Relaxed structures from a DFT study of Bi on In's site in In2O3 (Ia-3)

They can include metastable forms and reference structures, such as a clean host or a free molecule. Learned potentials proposed many of the starting structures, and made any amorphous part.

The perfect supercell (128 In and 192 O atoms), relaxed in HSE06:
320
Lattice="10.157 10.157 10.157 10.157 -10.157 -10.157 -10.157 10.157 -10.157" pbc="T T T"
O 1.344 -0.971 -18.893
In 0 2.539 -17.43
O 1.344 0.971 -16.657
O 3.657 -1.344 -16.206
O 1.421 3.735 -16.206
In 0 0 -15.235
In 2.539 2.195 -15.235
In -2.539 2.884 -15.235
O 1.421 -1.344 -14.265
O 3.657 3.735 -14.265
O 4.108 -3.657 -13.892
O 6.049 -1.421 -13.892
O 0.971 1.421 -13.892
O -0.971 3.657 -13.892
O 6.422 -6.049 -13.814
O 3.735 0.971 -13.814
O -3.735 4.108 -13.814
O 6.422 4.108 -13.814
O 1.344 6.049 -13.814
In 5.078 2.539 -13.041
In 2.195 0 -12.696
In 7.273 0 -12.696
In -2.195 5.078 -12.696
In 2.884 5.078 -12.696
In 5.078 -2.539 -12.352
In 0 2.539 -12.352
In -5.078 7.618 -12.352
In 5.078 7.618 -12.352
O 6.422 -4.108 -11.578
O 3.735 -0.971 -11.578
O 1.344 4.108 -11.578
O -3.735 6.049 -11.578
O 6.422 6.049 -11.578
O 6.049 1.421 -11.501
O 4.108 3.657 -11.501
O -0.971 6.5 -11.501
O 0.971 8.736 -11.501
O 8.736 -6.422 -11.128
O 6.5 -1.344 -11.128
O 1.421 1.344 -11.128
O -1.421 3.735 -11.128
O 8.736 3.735 -11.128
O 3.657 6.422 -11.128
O -3.657 8.813 -11.128
O 6.5 8.813 -11.128
In 5.078 -5.078 -10.157
In 7.618 -2.884 -10.157
In 2.539 -2.195 -10.157
In 0 0 -10.157
In 5.078 0 -10.157
In 7.618 2.195 -10.157
In 2.539 2.884 -10.157
In -5.078 5.078 -10.157
In 0 5.078 -10.157
In 5.078 5.078 -10.157
In -2.539 7.273 -10.157
In 7.618 7.273 -10.157
In -7.618 7.962 -10.157
In 2.539 7.962 -10.157
O 6.5 -6.422 -9.186
O 8.736 -1.344 -9.186
O 3.657 1.344 -9.186
O -3.657 3.735 -9.186
O 6.5 3.735 -9.186
O 1.421 6.422 -9.186
O -1.421 8.813 -9.186
O 8.736 8.813 -9.186
O 9.186 -8.736 -8.813
O 11.128 -6.5 -8.813
O 6.049 -3.657 -8.813
O 4.108 -1.421 -8.813
O -0.971 1.421 -8.813
O 9.186 1.421 -8.813
O 0.971 3.657 -8.813
O 11.128 3.657 -8.813
O -4.108 6.5 -8.813
O 6.049 6.5 -8.813
O -6.049 8.736 -8.813
O 4.108 8.736 -8.813
O 8.813 -4.108 -8.736
O 1.344 -0.971 -8.736
O 11.501 -0.971 -8.736
O 6.422 0.971 -8.736
O 3.735 4.108 -8.736
O -1.344 6.049 -8.736
O 8.813 6.049 -8.736
O 1.344 9.186 -8.736
O -3.735 11.128 -8.736
O 6.422 11.128 -8.736
In 10.157 -2.539 -7.962
In 5.078 2.539 -7.962
In 0 7.618 -7.962
In 10.157 7.618 -7.962
In 7.273 -5.078 -7.618
In 12.352 -5.078 -7.618
In 2.884 0 -7.618
In 7.962 0 -7.618
In -2.884 5.078 -7.618
In 2.195 5.078 -7.618
In 7.273 5.078 -7.618
In 12.352 5.078 -7.618
In -7.273 10.157 -7.618
In -2.195 10.157 -7.618
In 2.884 10.157 -7.618
In 7.962 10.157 -7.618
In 5.078 -2.539 -7.273
In 0 2.539 -7.273
In 10.157 2.539 -7.273
In -5.078 7.618 -7.273
In 5.078 7.618 -7.273
In 0 12.696 -7.273
O 8.813 -6.049 -6.5
O 6.422 -0.971 -6.5
O 1.344 0.971 -6.5
O 11.501 0.971 -6.5
O -1.344 4.108 -6.5
O 8.813 4.108 -6.5
O 3.735 6.049 -6.5
O -3.735 9.186 -6.5
O 6.422 9.186 -6.5
O 1.344 11.128 -6.5
O 11.128 -3.657 -6.422
O 9.186 -1.421 -6.422
O 4.108 1.421 -6.422
O 6.049 3.657 -6.422
O 0.971 6.5 -6.422
O 11.128 6.5 -6.422
O -0.971 8.736 -6.422
O 9.186 8.736 -6.422
O -6.049 11.578 -6.422
O 4.108 11.578 -6.422
O -4.108 13.814 -6.422
O 6.049 13.814 -6.422
O 6.5 -3.735 -6.049
O 3.657 -1.344 -6.049
O 13.814 -1.344 -6.049
O 8.736 1.344 -6.049
O 1.421 3.735 -6.049
O 11.578 3.735 -6.049
O -3.657 6.422 -6.049
O 6.5 6.422 -6.049
O 3.657 8.813 -6.049
O -1.421 11.501 -6.049
O 8.736 11.501 -6.049
O 1.421 13.892 -6.049
In 5.078 -5.078 -5.078
In 10.157 -5.078 -5.078
In 12.696 -2.884 -5.078
In 7.618 -2.195 -5.078
In 0 0 -5.078
In 5.078 0 -5.078
In 10.157 0 -5.078
In 2.539 2.195 -5.078
In 12.696 2.195 -5.078
In -2.539 2.884 -5.078
In 7.618 2.884 -5.078
In -5.078 5.078 -5.078
In 0 5.078 -5.078
In 5.078 5.078 -5.078
In 10.157 5.078 -5.078
In 2.539 7.273 -5.078
In 12.696 7.273 -5.078
In -2.539 7.962 -5.078
In 7.618 7.962 -5.078
In -5.078 10.157 -5.078
In 0 10.157 -5.078
In 5.078 10.157 -5.078
In 2.539 12.352 -5.078
In -2.539 13.041 -5.078
O 8.736 -3.735 -4.108
O 1.421 -1.344 -4.108
O 11.578 -1.344 -4.108
O 6.5 1.344 -4.108
O 3.657 3.735 -4.108
O 13.814 3.735 -4.108
O -1.421 6.422 -4.108
O 8.736 6.422 -4.108
O 1.421 8.813 -4.108
O -3.657 11.501 -4.108
O 6.5 11.501 -4.108
O 3.657 13.892 -4.108
O 4.108 -3.657 -3.735
O 14.265 -3.657 -3.735
O 6.049 -1.421 -3.735
O 16.206 -1.421 -3.735
O 8.813 -0.971 -3.657
O 3.735 0.971 -3.657
O 13.892 0.971 -3.657
O 0.971 1.421 -3.735
O 11.128 1.421 -3.735
O -0.971 3.657 -3.735
O 9.186 3.657 -3.735
O 6.422 4.108 -3.657
O 1.344 6.049 -3.657
O 11.501 6.049 -3.657
O 4.108 6.5 -3.735
O 6.049 8.736 -3.735
O -1.344 9.186 -3.657
O 8.813 9.186 -3.657
O 3.735 11.128 -3.657
O 0.971 11.578 -3.735
O -0.971 13.814 -3.735
O 1.344 16.206 -3.657
In 10.157 -2.539 -2.884
In 5.078 2.539 -2.884
In 15.235 2.539 -2.884
In 0 7.618 -2.884
In 10.157 7.618 -2.884
In 5.078 12.696 -2.884
In 2.195 0 -2.539
In 7.273 0 -2.539
In 12.352 0 -2.539
In 17.43 0 -2.539
In -2.195 5.078 -2.539
In 2.884 5.078 -2.539
In 7.962 5.078 -2.539
In 13.041 5.078 -2.539
In 2.195 10.157 -2.539
In 7.273 10.157 -2.539
In -2.195 15.235 -2.539
In 2.884 15.235 -2.539
In 0 2.539 -2.195
In 10.157 2.539 -2.195
In 5.078 7.618 -2.195
In 0 12.696 -2.195
O 3.735 -0.971 -1.421
O 13.892 -0.971 -1.421
O 8.813 0.971 -1.421
O 1.344 4.108 -1.421
O 11.501 4.108 -1.421
O 6.422 6.049 -1.421
O 3.735 9.186 -1.421
O -1.344 11.128 -1.421
O 8.813 11.128 -1.421
O 1.344 14.265 -1.421
O 6.049 1.421 -1.344
O 16.206 1.421 -1.344
O 4.108 3.657 -1.344
O 14.265 3.657 -1.344
O -0.971 6.5 -1.344
O 9.186 6.5 -1.344
O 0.971 8.736 -1.344
O 11.128 8.736 -1.344
O 6.049 11.578 -1.344
O 4.108 13.814 -1.344
O -0.971 16.657 -1.344
O 0.971 18.893 -1.344
O 1.421 1.344 -0.971
O 11.578 1.344 -0.971
O 8.736 3.735 -0.971
O 3.657 6.422 -0.971
O 13.814 6.422 -0.971
O 6.5 8.813 -0.971
O 1.421 11.501 -0.971
O 3.657 16.579 -0.971
In 0 0 0
In 5.078 0 0
In 10.157 0 0
In 15.235 0 0
In 7.618 2.195 0
In 17.775 2.195 0
In 2.539 2.884 0
In 12.696 2.884 0
In 0 5.078 0
In 5.078 5.078 0
In 10.157 5.078 0
In 7.618 7.273 0
In 2.539 7.962 0
In 0 10.157 0
In 5.078 10.157 0
In 7.618 12.352 0
In 2.539 13.041 0
In 0 15.235 0
O 3.657 1.344 0.971
O 13.814 1.344 0.971
O 6.5 3.735 0.971
O 1.421 6.422 0.971
O 11.578 6.422 0.971
O 8.736 8.813 0.971
O 3.657 11.501 0.971
O 1.421 16.579 0.971
O 9.186 1.421 1.344
O 11.128 3.657 1.344
O 6.049 6.5 1.344
O 4.108 8.736 1.344
O 3.735 4.108 1.421
O 13.892 4.108 1.421
O 8.813 6.049 1.421
O 6.422 11.128 1.421
O 3.735 14.265 1.421
In 5.078 2.539 2.195
In 15.235 2.539 2.195
In 10.157 7.618 2.195
In 5.078 12.696 2.195
In 7.273 5.078 2.539
In 12.352 5.078 2.539
In 2.884 10.157 2.539
In 7.962 10.157 2.539
In 5.078 7.618 2.884
O 8.813 4.108 3.657
O 3.735 6.049 3.657
O 13.892 6.049 3.657
O 11.128 6.5 3.735
O 9.186 8.736 3.735
O 6.422 9.186 3.657
O 4.108 11.578 3.735
O 6.049 13.814 3.735
O 3.735 16.206 3.657
O 6.5 6.422 4.108
O 8.736 11.501 4.108
In 5.078 5.078 5.078
In 10.157 5.078 5.078
In 12.696 7.273 5.078
In 7.618 7.962 5.078
In 5.078 10.157 5.078
O 8.736 6.422 6.049
O 6.5 11.501 6.049
O 8.813 9.186 6.5
In 10.157 7.618 7.273
O 8.813 11.128 8.736

A periodic cell (1 Bi, 63 In and 96 O atoms, charge +1, net moment 1 μB), relaxed in HSE06:
160
Lattice="0 -10.157 -10.157 0 -10.157 10.157 -10.157 0 10.157" pbc="T T T"
In -2.195 -10.152 -7.622
O -0.964 -11.575 -6.426
O -1.42 -8.815 -6.037
In -2.519 -12.389 -5.131
O -1.411 -13.885 -4.108
O -3.671 -8.815 -4.13
O -4.114 -11.609 -3.743
O -1.32 -11.145 -3.682
O -0.97 -6.498 -3.734
In -2.195 -15.239 -2.54
Bi -2.882 -10.157 -2.54
In -2.195 -5.076 -2.54
In -5.112 -12.729 -2.183
O -3.733 -14.249 -1.417
O -6.406 -11.123 -1.42
O -1.32 -9.171 -1.398
O -0.97 -13.817 -1.346
O -4.114 -8.706 -1.337
O -0.969 -3.661 -1.343
O -1.421 -16.577 -0.972
O -3.67 -11.499 -0.95
O -1.411 -6.43 -0.972
In -2.525 -13.065 0.017
In -7.625 -12.352 0.003
In -10.155 -10.155 0
In -5.111 -10.147 0.035
In -2.538 -2.882 -0.002
In -2.519 -7.926 0.051
O -3.655 -16.578 0.97
O -1.42 -11.5 0.957
O -6.505 -8.807 0.979
O -3.663 -6.414 0.978
O -1.419 -1.343 0.973
O -0.97 -18.892 1.348
O -4.107 -13.813 1.342
O -6.052 -11.582 1.347
O -0.964 -8.74 1.346
O -4.106 -3.657 1.341
O -1.339 -14.271 1.424
O -8.812 -11.126 1.423
O -3.732 -9.18 1.41
O -6.423 -6.047 1.418
O -1.345 -4.108 1.421
In -5.087 -7.609 2.205
In -2.886 -15.236 2.539
In -7.274 -10.162 2.547
In -2.195 -10.163 2.542
In -2.882 -5.079 2.539
In -5.076 -12.697 2.888
In -10.156 -7.612 2.88
In -5.087 -2.549 2.872
O -8.807 -9.178 3.65
O -4.107 -16.659 3.735
O -1.339 -16.201 3.653
O -6.42 -14.265 3.654
O -9.187 -13.814 3.734
O -0.971 -11.58 3.729
O -3.736 -11.127 3.654
O -6.048 -8.738 3.736
O -4.106 -6.501 3.736
O -1.345 -6.05 3.656
O -6.423 -4.111 3.659
O -3.732 -0.978 3.667
O -3.655 -13.894 4.107
O -6.499 -11.5 4.11
O -1.419 -8.815 4.104
O -8.737 -6.423 4.109
O -3.663 -3.744 4.099
In -10.121 -10.156 5.047
In -2.525 -17.406 5.06
In -5.078 -15.231 5.073
In -7.612 -13.045 5.072
In -2.537 -12.352 5.079
In -5.075 -10.157 5.081
In -7.611 -7.958 5.078
In -2.538 -7.276 5.08
In -10.153 -5.074 5.078
In -5.082 -5.087 5.076
In -7.624 -2.888 5.076
O -6.508 -16.575 6.042
O -1.421 -13.895 6.049
O -8.739 -11.507 6.048
O -3.656 -8.812 6.051
O -6.498 -6.423 6.052
O -6.046 -13.818 6.421
O -4.104 -11.578 6.419
O -9.188 -8.741 6.422
O -0.969 -6.497 6.421
O -6.051 -3.659 6.418
O -6.406 -19.349 6.498
O -3.733 -16.223 6.494
O -8.805 -14.274 6.493
O -1.339 -11.129 6.497
O -6.423 -9.185 6.499
O -3.734 -6.045 6.5
O -8.812 -4.11 6.5
In -5.112 -17.743 7.26
In -10.12 -12.729 7.28
In -5.074 -7.62 7.276
In -7.273 -15.231 7.62
In -7.958 -10.157 7.617
In -2.879 -10.158 7.617
In -7.273 -5.084 7.614
In -10.156 -17.776 7.96
In -5.074 -12.695 7.958
In -10.12 -7.586 7.954
O -8.812 -16.205 8.734
O -3.734 -14.27 8.734
O -6.423 -11.13 8.735
O -1.339 -9.186 8.737
O -8.805 -6.041 8.741
O -6.051 -16.656 8.816
O -9.188 -11.574 8.812
O -4.104 -8.737 8.815
O -6.046 -6.497 8.813
O -9.179 -1.421 8.813
O -8.73 -18.971 9.185
O -6.498 -13.892 9.183
O -3.656 -11.503 9.183
O -8.739 -8.808 9.186
O -6.508 -3.74 9.192
In -7.624 -17.427 10.158
In -10.153 -15.241 10.156
In -5.082 -15.228 10.158
In -7.611 -12.357 10.156
In -10.121 -10.159 10.187
In -5.075 -10.158 10.153
In -2.537 -7.963 10.155
In -7.612 -7.27 10.162
In -10.155 -5.073 10.161
In -5.078 -5.083 10.161
O -8.736 -13.892 11.125
O -6.499 -8.814 11.124
O -8.735 -3.735 11.129
O -9.185 -16.656 11.501
O -6.048 -11.577 11.498
O -9.187 -6.501 11.5
O -8.807 -11.137 11.584
O -3.735 -9.187 11.58
O -6.42 -6.05 11.58
In -5.076 -7.618 12.346
In -10.153 -2.542 12.345
In -10.156 -12.702 12.354
In -7.962 -15.236 12.696
In -7.274 -10.153 12.687
In -7.962 -5.079 12.696
In -10.153 -7.616 13.046
O -8.812 -9.189 13.811
O -9.185 -13.816 13.89
O -6.052 -8.733 13.888
O -6.505 -11.508 14.255
O -8.735 -6.423 14.262
In -10.155 -10.16 15.234
In -5.111 -10.168 15.199
In -7.625 -7.963 15.231
In -10.155 -5.085 15.23
O -8.73 -11.501 16.206
O -9.179 -8.737 16.578
In -10.156 -12.696 17.431
In -7.961 -10.157 17.774
